Relaxed structures: Rb2K2OBr2

Films of Rb2K2OBr2 were cut with (001) or (100) faces. Each has the bulk's composition, and bare surfaces. Indices refer to the conventional cell of the ordered crystal (I4/mmm). The in-plane lattice was held at the bulk's, and all atoms relaxed.

Rb2K2OBr2 (I4/mmm), relaxed in r2SCAN+D4 (our DFT code):
{"group": "I4/mmm", "cell": {"a": 5.163, "c": 17.214}, "sites": [["Br", "4e", 0, 0, 0.361], ["K", "4c", 0, 0.5, 0], ["O", "2a", 0, 0, 0], ["Rb", "4e", 0, 0, 0.1554]]}

Rb2K2OBr2 (I4/mmm), relaxed in LDA (SIESTA):
{"group": "I4/mmm", "cell": {"a": 5.024, "c": 16.715}, "sites": [["Br", "4e", 0, 0, 0.3622], ["K", "4c", 0, 0.5, 0], ["O", "2a", 0, 0, 0], ["Rb", "4e", 0, 0, 0.1566]]}

The (001) surface of Rb2K2OBr2 (I4/mmm), 8.6 Å film, relaxed in HSE06 (our DFT code):
7
Lattice="5.2166 0 0 0 5.2166 0 0 0 18.3112" pbc="T T F"
Rb 2.608 2.608 6.516
Br 0 0 6.736
K 2.608 0 9.156
K 0 2.608 9.156
O 2.608 2.608 9.156
Br 0 0 11.575
Rb 2.608 2.608 11.795

The (001) surface of Rb2K2OBr2 (I4/mmm), 8.6 Å film, relaxed in PBEsol (our DFT code):
7
Lattice="5.1491 0 0 0 5.1491 0 0 0 18.3112" pbc="T T F"
Rb 2.575 2.575 6.543
Br 0 0 6.799
K 2.575 0 9.156
K 0 2.575 9.156
O 2.575 2.575 9.156
Br 0 0 11.513
Rb 2.575 2.575 11.768

The (001) surface of Rb2K2OBr2 (I4/mmm), 8.6 Å film, relaxed in r2SCAN (our DFT code):
7
Lattice="5.1822 0 0 0 5.1822 0 0 0 18.3112" pbc="T T F"
Rb 2.591 2.591 6.515
Br 0 0 6.775
K 2.591 0 9.156
K 0 2.591 9.156
O 2.591 2.591 9.156
Br 0 0 11.536
Rb 2.591 2.591 11.796

The (001) surface of Rb2K2OBr2 (I4/mmm), 8.6 Å film, relaxed in r2SCAN+D4 (our DFT code):
7
Lattice="5.1642 0 0 0 5.1642 0 0 0 18.3112" pbc="T T F"
Rb 2.582 2.582 6.516
Br 0 0 6.781
K 2.582 0 9.156
K 0 2.582 9.156
O 2.582 2.582 9.156
Br 0 0 11.53
Rb 2.582 2.582 11.795

The (001) surface of Rb2K2OBr2 (I4/mmm), 8.6 Å film, relaxed in LDA (SIESTA):
7
Lattice="5.0241 0 0 0 5.0241 0 0 0 18.3112" pbc="T T F"
Rb 2.512 2.512 6.58
Br 0 0 6.863
K 2.512 0 9.156
K 0 2.512 9.156
O 2.512 2.512 9.156
Br 0 0 11.448
Rb 2.512 2.512 11.731

The (100) surface of Rb2K2OBr2 (I4/mmm), 10.3 Å film, relaxed in HSE06 (our DFT code):
28
Lattice="5.2166 0 0 0 17.4174 0 0 0 20.7237" pbc="T T F"
K 0 8.709 6.438
K 0 0 6.457
O 2.608 8.709 6.535
Rb 2.608 6.053 6.571
Rb 2.608 11.364 6.571
Br 2.608 2.474 6.656
Br 2.608 14.943 6.656
O 0 0 8.975
K 2.608 0 9.008
Rb 0 2.7 8.995
Br 0 6.301 8.965
Br 0 11.116 8.965
Rb 0 14.717 8.995
K 2.608 8.709 9.138
K 0 0 11.585
Rb 2.608 6.008 11.729
K 0 8.709 11.716
O 2.608 8.709 11.749
Rb 2.608 11.409 11.729
Br 2.608 2.407 11.758
Br 2.608 15.01 11.758
Br 0 6.235 14.068
Br 0 11.183 14.068
O 0 0 14.188
Rb 0 2.656 14.153
Rb 0 14.762 14.153
K 2.608 0 14.286
K 2.608 8.709 14.267

The (100) surface of Rb2K2OBr2 (I4/mmm), 10.3 Å film, relaxed in PBEsol (our DFT code):
28
Lattice="5.1491 0 0 0 17.1186 0 0 0 20.7237" pbc="T T F"
K 0 8.559 6.441
K 0 0 6.507
Rb 2.575 5.917 6.649
O 2.575 8.559 6.571
Rb 2.575 11.201 6.649
Br 2.575 2.417 6.743
Br 2.575 14.702 6.743
O 0 0 8.998
Rb 0 2.671 9.029
Br 0 6.218 8.982
Br 0 10.9 8.982
Rb 0 14.448 9.029
K 2.575 0 9.052
K 2.575 8.559 9.14
K 0 0 11.583
Br 2.575 2.341 11.742
Rb 2.575 5.888 11.694
K 0 8.559 11.672
O 2.575 8.559 11.725
Rb 2.575 11.23 11.694
Br 2.575 14.778 11.742
Br 0 6.142 13.981
Br 0 10.976 13.981
Rb 0 2.642 14.075
Rb 0 14.477 14.075
O 0 0 14.153
K 2.575 8.559 14.217
K 2.575 0 14.282

The (100) surface of Rb2K2OBr2 (I4/mmm), 10.3 Å film, relaxed in r2SCAN (our DFT code):
28
Lattice="5.1822 0 0 0 17.2887 0 0 0 20.7237" pbc="T T F"
K 0 8.644 6.435
K 0 0 6.48
O 2.591 8.644 6.545
Rb 2.591 5.977 6.598
Rb 2.591 11.312 6.598
Br 2.591 2.44 6.702
Br 2.591 14.849 6.702
O 0 0 8.995
K 2.591 0 9.042
Rb 0 2.695 9.037
Br 0 6.279 8.988
Br 0 11.01 8.988
Rb 0 14.594 9.037
K 2.591 8.644 9.131
K 0 0 11.593
Br 2.591 2.365 11.735
Rb 2.591 5.95 11.687
K 0 8.644 11.682
O 2.591 8.644 11.729
Rb 2.591 11.339 11.687
Br 2.591 14.923 11.735
Br 0 6.205 14.022
Br 0 11.084 14.022
Rb 0 2.668 14.126
Rb 0 14.621 14.126
O 0 0 14.179
K 2.591 8.644 14.243
K 2.591 0 14.289

The (100) surface of Rb2K2OBr2 (I4/mmm), 10.3 Å film, relaxed in r2SCAN+D4 (our DFT code):
28
Lattice="5.1642 0 0 0 17.2104 0 0 0 20.7237" pbc="T T F"
K 0 8.605 6.434
K 0 0 6.486
O 2.582 8.605 6.549
Rb 2.582 5.94 6.606
Rb 2.582 11.27 6.606
Br 2.582 2.428 6.711
Br 2.582 14.783 6.711
O 0 0 8.998
K 2.582 0 9.049
Rb 0 2.689 9.046
Br 0 6.25 8.998
Br 0 10.96 8.998
Rb 0 14.522 9.046
K 2.582 8.605 9.132
K 0 0 11.592
Br 2.582 2.355 11.726
Rb 2.582 5.917 11.678
K 0 8.605 11.674
O 2.582 8.605 11.725
Rb 2.582 11.294 11.678
Br 2.582 14.855 11.726
Br 0 6.178 14.012
Br 0 11.033 14.012
Rb 0 2.665 14.118
Rb 0 14.545 14.118
O 0 0 14.175
K 2.582 8.605 14.237
K 2.582 0 14.289

The (100) surface of Rb2K2OBr2 (I4/mmm), 10.3 Å film, relaxed in LDA (SIESTA):
28
Lattice="5.0241 0 0 0 16.7108 0 0 0 20.7237" pbc="T T F"
K 0 8.355 6.469
K 0 0 6.592
O 2.512 8.355 6.638
Br 2.512 2.339 6.836
Rb 2.512 5.751 6.765
Rb 2.512 10.959 6.765
Br 2.512 14.372 6.836
O 0 0 9.037
Br 0 6.091 9.03
Br 0 10.62 9.03
K 2.512 0 9.106
Rb 0 2.627 9.093
Rb 0 14.084 9.093
K 2.512 8.355 9.157
K 0 0 11.567
Rb 2.512 5.729 11.631
K 0 8.355 11.618
Rb 2.512 10.982 11.631
Br 2.512 2.265 11.693
O 2.512 8.355 11.686
Br 2.512 14.446 11.693
Br 0 6.017 13.888
Br 0 10.694 13.888
Rb 0 2.604 13.959
Rb 0 14.107 13.959
O 0 0 14.085
K 2.512 8.355 14.132
K 2.512 0 14.255
